Relaxed structures from a DFT study of Al(C2H5)F2 adsorbed on Al-terminated γ-TiAl(110)

They can include metastable forms and reference structures, such as a clean host or a free molecule. Learned potentials proposed many of the starting structures, and made any amorphous part.

A slab (Al49C2F2H5Ti36), relaxed in rev-vdW-DF2 with the first 48 atoms held:
94
Lattice="12.1905 0 0 -4.0635 11.2331 0 0 0 25" pbc="T T F"
Al 0 1.404 6
Al 4.064 1.404 6
Al 8.127 1.404 6
Al 0 4.212 6
Al 4.064 4.212 6
Al 8.127 4.212 6
Al 0 7.021 6
Al 4.064 7.021 6
Al 8.127 7.021 6
Al 0 9.829 6
Al 4.064 9.829 6
Al 8.127 9.829 6
Ti 2.032 0 7.404
Ti 6.095 0 7.404
Ti 10.159 0 7.404
Ti 2.032 2.808 7.404
Ti 6.095 2.808 7.404
Ti 10.159 2.808 7.404
Ti -2.032 5.617 7.404
Ti 2.032 5.617 7.404
Ti 6.095 5.617 7.404
Ti -2.032 8.425 7.404
Ti 2.032 8.425 7.404
Ti 6.095 8.425 7.404
Al 0 1.404 8.808
Al 4.064 1.404 8.808
Al 8.127 1.404 8.808
Al 0 4.212 8.808
Al 4.064 4.212 8.808
Al 8.127 4.212 8.808
Al 0 7.021 8.808
Al 4.064 7.021 8.808
Al 8.127 7.021 8.808
Al 0 9.829 8.808
Al 4.064 9.829 8.808
Al 8.127 9.829 8.808
Ti 2.032 0 10.212
Ti 6.095 0 10.212
Ti 10.159 0 10.212
Ti 2.032 2.808 10.212
Ti 6.095 2.808 10.212
Ti 10.159 2.808 10.212
Ti -2.032 5.617 10.212
Ti 2.032 5.617 10.212
Ti 6.095 5.617 10.212
Ti -2.032 8.425 10.212
Ti 2.032 8.425 10.212
Ti 6.095 8.425 10.212
Al -0.009 1.412 11.648
Al 4.062 1.391 11.649
Al 8.138 1.414 11.648
Al -0.001 4.209 11.631
Al 4.062 4.201 11.632
Al 8.13 4.211 11.635
Al 0.004 7.027 11.629
Al 4.062 7.019 11.628
Al 8.125 7.017 11.633
Al -0.001 9.84 11.644
Al 4.066 9.83 11.628
Al 8.125 9.828 11.63
Ti 10.162 0.006 13.033
Ti -2.022 5.628 13.029
Ti 2.046 5.614 13.035
Ti 6.071 5.609 13.04
Ti -2.027 8.424 13.042
Ti 2.032 8.431 13.036
Ti 6.091 8.419 13.029
Ti 1.976 0.004 13.089
Ti 6.148 0.006 13.084
Ti 2.035 2.789 13.059
Ti 6.091 2.792 13.06
Ti 10.161 2.826 13.109
Al 0.032 4.236 14.329
Al 8.103 4.239 14.334
Al 0.017 7.027 14.349
Al 4.063 1.387 14.386
Al 4.059 4.201 14.371
Al 4.061 7.018 14.355
Al 8.117 7.011 14.353
Al 0.002 9.837 14.362
Al 4.076 9.802 14.353
Al 8.111 9.798 14.359
Al 0.024 1.384 14.53
Al 8.094 1.379 14.518
Al 10.137 2.652 15.962
F 8.723 1.479 16.28
F 11.586 1.531 16.297
H -1.258 5.71 16.867
C 10.036 3.832 17.541
H 9.012 4.245 17.605
H -0.092 4.59 17.604
C -1.129 4.962 17.669
H 10.125 3.141 18.402
H -1.215 5.502 18.626

A slab (Al49C2F2H5Ti36), relaxed in rev-vdW-DF2 with the first 48 atoms held:
94
Lattice="12.1905 0 0 -4.0635 11.2331 0 0 0 25" pbc="T T F"
Al 0 1.404 6
Al 4.064 1.404 6
Al 8.127 1.404 6
Al 0 4.212 6
Al 4.064 4.212 6
Al 8.127 4.212 6
Al 0 7.021 6
Al 4.064 7.021 6
Al 8.127 7.021 6
Al 0 9.829 6
Al 4.064 9.829 6
Al 8.127 9.829 6
Ti 2.032 0 7.404
Ti 6.095 0 7.404
Ti 10.159 0 7.404
Ti 2.032 2.808 7.404
Ti 6.095 2.808 7.404
Ti 10.159 2.808 7.404
Ti -2.032 5.617 7.404
Ti 2.032 5.617 7.404
Ti 6.095 5.617 7.404
Ti -2.032 8.425 7.404
Ti 2.032 8.425 7.404
Ti 6.095 8.425 7.404
Al 0 1.404 8.808
Al 4.064 1.404 8.808
Al 8.127 1.404 8.808
Al 0 4.212 8.808
Al 4.064 4.212 8.808
Al 8.127 4.212 8.808
Al 0 7.021 8.808
Al 4.064 7.021 8.808
Al 8.127 7.021 8.808
Al 0 9.829 8.808
Al 4.064 9.829 8.808
Al 8.127 9.829 8.808
Ti 2.032 0 10.212
Ti 6.095 0 10.212
Ti 10.159 0 10.212
Ti 2.032 2.808 10.212
Ti 6.095 2.808 10.212
Ti 10.159 2.808 10.212
Ti -2.032 5.617 10.212
Ti 2.032 5.617 10.212
Ti 6.095 5.617 10.212
Ti -2.032 8.425 10.212
Ti 2.032 8.425 10.212
Ti 6.095 8.425 10.212
Al -0.001 1.402 11.634
Al 4.062 1.393 11.632
Al 8.129 1.401 11.632
Al 0.005 4.217 11.633
Al 4.061 4.212 11.628
Al 8.124 4.21 11.628
Al 0.001 7.031 11.645
Al 4.065 7.023 11.629
Al 8.125 7.019 11.628
Al -0.001 9.816 11.65
Al 4.074 9.838 11.649
Al 8.118 9.837 11.647
Ti 2.048 2.806 13.039
Ti 6.073 2.801 13.037
Ti 10.165 2.819 13.029
Ti -2.027 5.614 13.041
Ti 2.033 5.623 13.041
Ti 6.089 5.612 13.026
Ti 6.097 8.432 13.032
Ti 10.161 0.018 13.108
Ti -2.087 8.427 13.085
Ti 2.086 8.432 13.089
Ti -2.028 11.215 13.059
Ti 2.028 11.215 13.06
Al 0.029 1.428 14.336
Al 8.099 1.43 14.326
Al 8.11 4.205 14.341
Al 4.061 1.392 14.37
Al 0.012 4.215 14.361
Al 4.064 4.21 14.356
Al 0 7.027 14.363
Al 4.078 6.998 14.358
Al 8.112 6.987 14.354
Al -0.003 9.811 14.386
Al 4.041 9.812 14.529
Al 8.161 9.8 14.519
Al 6.12 11.077 15.962
F 7.532 9.903 16.282
F 4.67 9.957 16.297
H 9.382 2.898 16.873
C 10.288 1.023 17.541
H 11.31 1.44 17.6
H 8.223 1.774 17.615
C 9.259 2.15 17.675
H 10.207 0.33 18.401
H 9.349 2.69 18.632

A slab (Al49C2F2H5Ti36), relaxed in rev-vdW-DF2 with the first 48 atoms held:
94
Lattice="12.1905 0 0 -4.0635 11.2331 0 0 0 25" pbc="T T F"
Al 0 1.404 6
Al 4.064 1.404 6
Al 8.127 1.404 6
Al 0 4.212 6
Al 4.064 4.212 6
Al 8.127 4.212 6
Al 0 7.021 6
Al 4.064 7.021 6
Al 8.127 7.021 6
Al 0 9.829 6
Al 4.064 9.829 6
Al 8.127 9.829 6
Ti 2.032 0 7.404
Ti 6.095 0 7.404
Ti 10.159 0 7.404
Ti 2.032 2.808 7.404
Ti 6.095 2.808 7.404
Ti 10.159 2.808 7.404
Ti -2.032 5.617 7.404
Ti 2.032 5.617 7.404
Ti 6.095 5.617 7.404
Ti -2.032 8.425 7.404
Ti 2.032 8.425 7.404
Ti 6.095 8.425 7.404
Al 0 1.404 8.808
Al 4.064 1.404 8.808
Al 8.127 1.404 8.808
Al 0 4.212 8.808
Al 4.064 4.212 8.808
Al 8.127 4.212 8.808
Al 0 7.021 8.808
Al 4.064 7.021 8.808
Al 8.127 7.021 8.808
Al 0 9.829 8.808
Al 4.064 9.829 8.808
Al 8.127 9.829 8.808
Ti 2.032 0 10.212
Ti 6.095 0 10.212
Ti 10.159 0 10.212
Ti 2.032 2.808 10.212
Ti 6.095 2.808 10.212
Ti 10.159 2.808 10.212
Ti -2.032 5.617 10.212
Ti 2.032 5.617 10.212
Ti 6.095 5.617 10.212
Ti -2.032 8.425 10.212
Ti 2.032 8.425 10.212
Ti 6.095 8.425 10.212
Al -0.003 1.397 11.634
Al 4.064 1.399 11.634
Al 8.13 1.412 11.629
Al 0 4.214 11.634
Al 4.061 4.206 11.626
Al 8.129 4.223 11.637
Al 0.007 7.02 11.638
Al 4.067 7.021 11.638
Al 8.119 7.027 11.645
Al 0.008 9.829 11.638
Al 4.069 9.83 11.64
Al 8.117 9.82 11.642
Ti 10.152 0 13.047
Ti 2.021 2.795 13.034
Ti 6.094 2.818 13.032
Ti 10.17 2.811 13.041
Ti 6.083 5.619 13.045
Ti 2.051 8.427 13.047
Ti 6.118 0.008 13.057
Ti -2.026 5.627 13.062
Ti 2.049 5.609 13.052
Ti -2.007 8.424 13.064
Ti 6.041 8.424 13.119
Ti -2.033 11.221 13.054
Al 8.123 1.441 14.345
Al 4.049 4.175 14.342
Al 0.001 1.398 14.366
Al 4.066 1.399 14.355
Al 0.009 4.212 14.362
Al 8.128 4.223 14.364
Al 0.032 7.021 14.378
Al 8.131 7.022 14.364
Al 0.029 9.832 14.378
Al 8.132 9.825 14.358
Al 3.98 6.955 14.481
Al 3.993 9.893 14.489
Al 5.834 8.399 15.962
F 4.521 7.105 16.261
F 4.546 9.723 16.264
H 8.655 9.666 16.988
H 7.564 7.452 17.605
C 6.968 8.383 17.576
C 7.882 9.598 17.777
H 7.318 10.544 17.759
H 6.255 8.304 18.417
H 8.429 9.559 18.734

A slab (Al49C2F2H5Ti36), relaxed in rev-vdW-DF2 with the first 48 atoms held:
94
Lattice="12.1905 0 0 -4.0635 11.2331 0 0 0 25" pbc="T T F"
Al 0 1.404 6
Al 4.064 1.404 6
Al 8.127 1.404 6
Al 0 4.212 6
Al 4.064 4.212 6
Al 8.127 4.212 6
Al 0 7.021 6
Al 4.064 7.021 6
Al 8.127 7.021 6
Al 0 9.829 6
Al 4.064 9.829 6
Al 8.127 9.829 6
Ti 2.032 0 7.404
Ti 6.095 0 7.404
Ti 10.159 0 7.404
Ti 2.032 2.808 7.404
Ti 6.095 2.808 7.404
Ti 10.159 2.808 7.404
Ti -2.032 5.617 7.404
Ti 2.032 5.617 7.404
Ti 6.095 5.617 7.404
Ti -2.032 8.425 7.404
Ti 2.032 8.425 7.404
Ti 6.095 8.425 7.404
Al 0 1.404 8.808
Al 4.064 1.404 8.808
Al 8.127 1.404 8.808
Al 0 4.212 8.808
Al 4.064 4.212 8.808
Al 8.127 4.212 8.808
Al 0 7.021 8.808
Al 4.064 7.021 8.808
Al 8.127 7.021 8.808
Al 0 9.829 8.808
Al 4.064 9.829 8.808
Al 8.127 9.829 8.808
Ti 2.032 0 10.212
Ti 6.095 0 10.212
Ti 10.159 0 10.212
Ti 2.032 2.808 10.212
Ti 6.095 2.808 10.212
Ti 10.159 2.808 10.212
Ti -2.032 5.617 10.212
Ti 2.032 5.617 10.212
Ti 6.095 5.617 10.212
Ti -2.032 8.425 10.212
Ti 2.032 8.425 10.212
Ti 6.095 8.425 10.212
Al 0.002 1.405 11.63
Al 4.061 1.403 11.628
Al 8.128 1.393 11.644
Al 0.002 4.216 11.633
Al 4.066 4.214 11.628
Al 8.123 4.206 11.629
Al -0.002 7.022 11.635
Al 4.065 7.032 11.633
Al 8.128 7.024 11.631
Al -0.011 9.82 11.648
Al 4.065 9.842 11.65
Al 8.136 9.822 11.648
Ti 2.036 2.814 13.029
Ti 6.095 2.802 13.036
Ti 10.154 2.809 13.042
Ti 2.056 5.624 13.04
Ti 6.081 5.619 13.035
Ti 10.15 5.605 13.029
Ti -2.035 11.227 13.033
Ti -2.033 8.407 13.109
Ti 2.036 8.441 13.06
Ti 6.093 8.444 13.06
Ti 1.98 11.227 13.084
Ti 6.152 11.229 13.089
Al 8.11 4.206 14.349
Al 0.024 6.994 14.334
Al 8.095 6.997 14.329
Al 0.017 1.435 14.36
Al 4.051 1.431 14.353
Al 8.126 1.397 14.362
Al 0.011 4.222 14.353
Al 4.066 4.215 14.355
Al 4.069 7.032 14.371
Al 4.065 9.846 14.386
Al 8.104 9.849 14.53
Al 0.033 9.854 14.518
Al -2.009 8.579 15.962
F -3.458 9.701 16.297
F -0.597 9.755 16.28
H 9.441 5.506 16.856
C -1.897 7.4 17.541
H 8.25 6.594 17.598
H -0.864 7.011 17.608
C 9.295 6.245 17.662
H -2.005 8.087 18.402
H 9.394 5.702 18.617

A slab (Al49C2F2H5Ti36), relaxed in rev-vdW-DF2 with the first 48 atoms held:
94
Lattice="12.1905 0 0 -4.0635 11.2331 0 0 0 25" pbc="T T F"
Al 0 1.404 6
Al 4.064 1.404 6
Al 8.127 1.404 6
Al 0 4.212 6
Al 4.064 4.212 6
Al 8.127 4.212 6
Al 0 7.021 6
Al 4.064 7.021 6
Al 8.127 7.021 6
Al 0 9.829 6
Al 4.064 9.829 6
Al 8.127 9.829 6
Ti 2.032 0 7.404
Ti 6.095 0 7.404
Ti 10.159 0 7.404
Ti 2.032 2.808 7.404
Ti 6.095 2.808 7.404
Ti 10.159 2.808 7.404
Ti -2.032 5.617 7.404
Ti 2.032 5.617 7.404
Ti 6.095 5.617 7.404
Ti -2.032 8.425 7.404
Ti 2.032 8.425 7.404
Ti 6.095 8.425 7.404
Al 0 1.404 8.808
Al 4.064 1.404 8.808
Al 8.127 1.404 8.808
Al 0 4.212 8.808
Al 4.064 4.212 8.808
Al 8.127 4.212 8.808
Al 0 7.021 8.808
Al 4.064 7.021 8.808
Al 8.127 7.021 8.808
Al 0 9.829 8.808
Al 4.064 9.829 8.808
Al 8.127 9.829 8.808
Ti 2.032 0 10.212
Ti 6.095 0 10.212
Ti 10.159 0 10.212
Ti 2.032 2.808 10.212
Ti 6.095 2.808 10.212
Ti 10.159 2.808 10.212
Ti -2.032 5.617 10.212
Ti 2.032 5.617 10.212
Ti 6.095 5.617 10.212
Ti -2.032 8.425 10.212
Ti 2.032 8.425 10.212
Ti 6.095 8.425 10.212
Al -0.003 1.402 11.628
Al 4.069 1.409 11.633
Al 8.124 1.403 11.628
Al -0.002 4.211 11.628
Al 4.064 4.223 11.645
Al 8.128 4.215 11.63
Al -0.009 7.028 11.647
Al 4.063 7.007 11.65
Al 8.138 7.03 11.649
Al -0.001 9.827 11.634
Al 4.062 9.817 11.632
Al 8.129 9.826 11.632
Ti 2.039 0.011 13.029
Ti 2.036 2.805 13.041
Ti 6.096 2.815 13.041
Ti 10.153 2.804 13.026
Ti -2.03 5.624 13.032
Ti 2.048 11.231 13.039
Ti 6.072 11.226 13.037
Ti 1.976 5.618 13.085
Ti 6.149 5.624 13.089
Ti -2.029 8.443 13.109
Ti 2.035 8.407 13.059
Ti 6.091 8.406 13.06
Al -0.017 1.397 14.341
Al 0.029 9.854 14.336
Al 8.099 9.855 14.326
Al 4.075 1.407 14.36
Al 8.127 1.402 14.356
Al -0.015 4.179 14.354
Al 4.064 4.219 14.363
Al 8.142 4.19 14.358
Al 4.06 7.003 14.386
Al 4.061 9.817 14.37
Al 0.033 6.992 14.52
Al 8.105 7.005 14.529
Al -2.006 8.272 15.963
F -0.596 7.095 16.281
F 8.734 7.151 16.296
H 1.342 0.121 16.848
C -1.892 9.453 17.54
H -0.854 9.83 17.612
H 8.264 10.281 17.589
C -2.878 10.619 17.655
H -2.011 8.768 18.402
H -2.776 11.163 18.609
